Relaxed structures from a DFT study of these cases:
- solid La(diglyme)(hfac)3; molecular crystal, 4 formula units per primitive cell, hypothetical packing copied from the Pr analogue, an ordered model of a disordered crystal
- gaseous La(diglyme)(hfac)3; 4 formula units per primitive cell, hypothetical packing copied from the Pr analogue, an ordered model of a disordered crystal

They can include metastable forms, forms that only their symmetry keeps from distorting, and reference structures, such as a clean host or a free molecule. Many lattices were held, and may come from another functional.

The crystal (LaC21H17O9F18), relaxed in rev-vdW-DF2 with the lattice free:
{"group": "P2_1/c", "cell": {"a": 9.928, "b": 15.484, "c": 20.268, "beta": 103.36}, "sites": [["C", "4e", 0.002, 0.6681, 0.8016], ["C", "4e", 0.0664, 0.1816, 0.6381], ["C", "4e", 0.0689, 0.5355, 0.3924], ["C", "4e", 0.1379, 0.6368, 0.8147], ["C", "4e", 0.139, 0.5129, 0.5805], ["C", "4e", 0.1821, 0.6449, 0.158], ["C", "4e", 0.2047, 0.7277, 0.0576], ["C", "4e", 0.2052, 0.6235, 0.7618], ["C", "4e", 0.2201, 0.5144, 0.4025], ["C", "4e", 0.2369, 0.5692, 0.2063], ["C", "4e", 0.2387, 0.1481, 0.4857], ["C", "4e", 0.2438, 0.6593, 0.1032], ["C", "4e", 0.256, 0.0493, 0.4932], ["C", "4e", 0.2918, 0.7416, 0.0044], ["C", "4e", 0.3156, 0.2094, 0.0307], ["C", "4e", 0.3186, 0.1834, 0.3224], ["C", "4e", 0.3294, 0.2006, 0.532], ["C", "4e", 0.3594, 0.5973, 0.781], ["C", "4e", 0.3756, 0.0868, 0.8706], ["C", "4e", 0.3814, 0.1682, 0.8309], ["C", "4e", 0.4145, 0.1587, 0.0877], ["F", "4e", 0.0034, 0.6444, 0.9206], ["F", "4e", 0.0773, 0.2319, 0.1259], ["F", "4e", 0.1307, 0.5188, 0.2159], ["F", "4e", 0.1464, 0.0135, 0.5128], ["F", "4e", 0.1973, 0.149, 0.6526], ["F", "4e", 0.2162, 0.7238, 0.4461], ["F", "4e", 0.2616, 0.0132, 0.4325], ["F", "4e", 0.3032, 0.6007, 0.2686], ["F", "4e", 0.3284, 0.5175, 0.1845], ["F", "4e", 0.3521, 0.6682, 0.9882], ["F", "4e", 0.3567, 0.1463, 0.1419], ["F", "4e", 0.3732, 0.0251, 0.5391], ["F", "4e", 0.3889, 0.5379, 0.7366], ["F", "4e", 0.3966, 0.7006, 0.5297], ["F", "4e", 0.401, 0.5636, 0.8443], ["F", "4e", 0.4402, 0.6683, 0.7782], ["F", "4e", 0.4421, 0.0787, 0.0654], ["F", "4e", 0.462, 0.699, 0.3889], ["H", "4e", 0.0207, 0.5484, 0.3383], ["H", "4e", 0.0571, 0.5934, 0.4223], ["H", "4e", 0.1334, 0.0402, 0.0439], ["H", "4e", 0.1858, 0.5704, 0.5635], ["H", "4e", 0.1921, 0.6225, 0.8665], ["H", "4e", 0.1997, 0.0068, 0.1308], ["H", "4e", 0.2566, 0.1355, 0.3422], ["H", "4e", 0.2687, 0.503, 0.4566], ["H", "4e", 0.2733, 0.5682, 0.3835], ["H", "4e", 0.2778, 0.1918, 0.2673], ["H", "4e", 0.3244, 0.6153, 0.0957], ["H", "4e", 0.3327, 0.1588, 0.7767], ["H", "4e", 0.4097, 0.1707, 0.5709], ["H", "4e", 0.4255, 0.0953, 0.9248], ["H", "4e", 0.4276, 0.1621, 0.3324], ["H", "4e", 0.429, 0.0347, 0.8496], ["H", "4e", 0.4908, 0.187, 0.8362], ["La", "4e", 0.0635, 0.1908, 0.8765], ["O", "4e", 0.0001, 0.5366, 0.5845], ["O", "4e", 0.0749, 0.189, 0.7549], ["O", "4e", 0.0876, 0.6876, 0.1751], ["O", "4e", 0.1109, 0.7165, 0.5558], ["O", "4e", 0.1407, 0.1712, 0.4372], ["O", "4e", 0.1566, 0.6327, 0.6989], ["O", "4e", 0.2294, 0.1635, 0.9897], ["O", "4e", 0.2324, 0.0631, 0.8646], ["O", "4e", 0.3097, 0.2363, 0.8574]]}

A free molecule (21 C, 18 F, 17 H, 1 La and 9 O atoms), relaxed in rev-vdW-DF2:
66
pbc="F F F"
H 3.022 1.797 -3.551
H -1.931 -2.525 3.918
H 2.633 2.593 3.056
H 1.615 -2.853 0.65
H 1.953 -3.042 -1.108
H 1.116 -4.361 -0.196
H -1.917 3.012 0.469
H -3.442 3.175 -0.479
H -1.835 3.394 -1.285
H -0.677 -4.192 -1.809
H 0.062 -2.77 -2.634
H -2.265 1.418 -2.842
H -3.905 1.585 -2.126
H -2.439 -2.844 -2.875
H -2.61 -2.781 -1.082
H -3.763 -0.73 -1.203
H -3.63 -0.694 -3.005
F 2.466 -1.751 -4.339
F 4.037 -0.216 -4.255
F 3.832 -1.668 -2.619
F 2.448 4.094 -3.452
F 1.612 4.454 -1.452
F 0.271 4.235 -3.181
F 1.659 -3.075 3.59
F 0.088 -2.795 5.102
F 1.425 -1.13 4.59
F -4.219 -2.697 3.342
F -4.766 -1.024 2.029
F -4.246 -2.974 1.16
F 4.782 1.936 2.341
F 4.7 1.624 0.168
F 4.599 -0.097 1.532
F 0.946 3.737 4.239
F -0.724 4.127 2.867
F -0.807 2.414 4.241
O 1.292 -0.639 -2.064
O 0.34 1.96 -1.575
O 0.414 -1.142 1.991
O -2.216 -1.031 0.949
O 2.121 0.607 0.429
O -0.227 1.717 1.58
C 2.237 1.391 -2.919
C -1.562 -2.004 3.04
C 2.025 2.072 2.322
C 2.135 0.003 -2.755
C 1.309 2.26 -2.331
C -0.191 -1.723 2.936
C -2.459 -1.654 2.022
C 2.659 1.279 1.352
C 0.636 2.233 2.353
O -0.033 -2.655 -0.555
O -2.341 1.428 -0.756
O -1.853 -1.056 -1.972
C 3.135 -0.901 -3.504
C 1.426 3.771 -2.616
C 0.742 -2.186 4.074
C -3.933 -2.09 2.16
C 4.2 1.192 1.36
C 0.022 3.139 3.44
C 1.247 -3.271 -0.295
C -2.389 2.849 -0.505
C -0.595 -3.089 -1.804
C -2.926 1.082 -2.02
C -1.972 -2.493 -1.937
C -3.139 -0.409 -2.056
La -0.194 -0.021 -0.146

A free molecule (21 C, 18 F, 17 H, 1 La and 9 O atoms), relaxed in rev-vdW-DF2:
66
pbc="F F F"
H 1.863 -3.555 -3.083
H -0.547 3.801 3.177
H 1.242 3.403 -3.122
H 2.716 0.46 1.933
H 3.073 -1.303 1.846
H 2.878 -0.493 3.452
H -3.016 0.662 -1.845
H -4.469 -0.313 -1.416
H -3.116 -1.061 -2.357
H 1.164 -2.108 3.943
H 1.206 -2.831 2.293
H -2.7 -2.764 -0.499
H -4.237 -2.056 0.107
H -1.029 -3.091 3.417
H -1.169 -1.298 3.544
H -3.09 -1.295 2.191
H -3.027 -3.089 1.981
F 3.678 -4.31 -1.762
F 4.226 -2.624 -0.465
F 3.063 -4.302 0.348
F 0.282 -3.443 -4.844
F -0.63 -1.447 -4.768
F -1.703 -3.177 -3.94
F 2.924 3.477 2.133
F 1.383 4.99 2.536
F 1.883 4.461 0.464
F -2.504 3.208 4.36
F -3.763 1.969 3.056
F -2.463 1.018 4.551
F 4.161 1.423 -1.994
F 3.422 2.673 -3.641
F 3.312 0.483 -3.79
F -0.746 4.682 -3.169
F -2.483 3.384 -2.823
F -1.568 4.468 -1.142
O 1.484 -2.074 -0.118
O -0.574 -1.57 -1.967
O 0.97 1.871 0.92
O -1.48 0.853 1.927
O 1.586 0.475 -1.566
O -0.952 1.703 -1.273
C 1.364 -2.922 -2.355
C -0.445 2.926 2.541
C 0.911 2.574 -2.504
C 1.925 -2.764 -1.081
C 0.14 -2.326 -2.687
C 0.673 2.819 1.702
C -1.413 1.915 2.609
C 1.791 1.505 -2.266
C -0.391 2.583 -1.993
O 1.116 -0.749 2.361
O -2.731 -0.684 -0.329
O -1.244 -2.069 1.609
C 3.234 -3.513 -0.755
C -0.468 -2.608 -4.077
C 1.716 3.956 1.716
C -2.543 2.049 3.651
C 3.183 1.535 -2.932
C -1.295 3.794 -2.297
C 2.54 -0.516 2.402
C -3.379 -0.335 -1.572
C 0.767 -2.028 2.914
C -3.135 -1.975 0.145
C -0.736 -2.129 2.959
C -2.685 -2.119 1.575
La -0.144 -0.182 0.069
